Relaxed structures: P-3m1 Hf2N2S(0001) on Fm-3m ZrO2(111)

1 cell of Hf2N2S(0001) on 1 of ZrO2(111), with [2-1-10] along [10-1]; the film is strained by +0.6% and +0.6% in the plane and −0.3% along its normal. The learned potential PET-MAD placed the film on the substrate, for up to three pairs of terminations. DFT then relaxed up to 6 Å on each side of the interface, with the rest of the substrate held and the rest of the film rigid, and the same atoms of each slab alone.

The interface (8 Hf, 8 N, 14 O, 4 S and 7 Zr atoms), relaxed in r2SCAN+rVV10:
41
Lattice="3.5926 0 0 -1.7963 3.1113 0 0 0 57.6" pbc="T T F"
O 0.003 2.074 6.545
Zr 1.795 3.103 7.34
O 1.798 1.035 8.079
O 1.797 3.109 9.487
Zr 1.792 1.035 10.233
O 0.001 2.072 10.962
O 1.796 1.037 12.432
Zr 0 2.074 13.165
O 0 0 13.898
O 0 2.074 15.365
Zr 0 0 16.098
O 1.796 1.037 16.832
O 0 0 18.298
Zr 1.796 1.037 19.032
O 0 2.074 19.765
O 1.796 1.038 21.227
Zr -0.001 2.073 21.96
O 0 0.001 22.689
O 0 2.074 24.166
Zr -0.001 0 24.897
O 1.796 1.037 25.588
N 3.592 0 27.199
Hf 1.796 1.038 27.675
S -0.002 2.074 29.561
Hf 3.591 0.001 31.451
N 1.795 1.038 31.889
N 3.591 0.001 33.603
Hf 1.795 1.038 34.041
S -0.001 2.075 35.931
Hf 3.591 0.001 37.822
N 1.795 1.038 38.259
N 3.591 0.001 39.978
Hf 1.795 1.038 40.416
S -0.001 2.075 42.306
Hf 3.591 0.001 44.196
N 1.795 1.038 44.634
N 3.591 0.001 46.353
Hf 1.794 1.038 46.795
S 0 2.078 48.675
Hf 3.59 0.001 50.565
N 1.794 1.039 51.087

The strained slab of P-3m1 Hf2N2S(0001) alone (8 Hf, 8 N and 4 S atoms), relaxed in r2SCAN+rVV10:
20
Lattice="3.5926 0 0 -1.7963 3.1113 0 0 0 38.4" pbc="T T F"
N -0.002 0.004 7.238
Hf 1.794 1.042 7.757
S -0.003 2.076 9.633
Hf 3.589 0.003 11.528
N 1.793 1.04 11.963
N 3.589 0.003 13.68
Hf 1.793 1.04 14.118
S -0.004 2.077 16.008
Hf 3.589 0.003 17.898
N 1.793 1.04 18.335
N 3.589 0.003 20.055
Hf 1.793 1.04 20.492
S -0.004 2.077 22.382
Hf 3.589 0.003 24.273
N 1.793 1.04 24.71
N 3.589 0.003 26.429
Hf 1.791 1.04 26.871
S -0.002 2.08 28.751
Hf 3.588 0.003 30.641
N 1.792 1.041 31.164
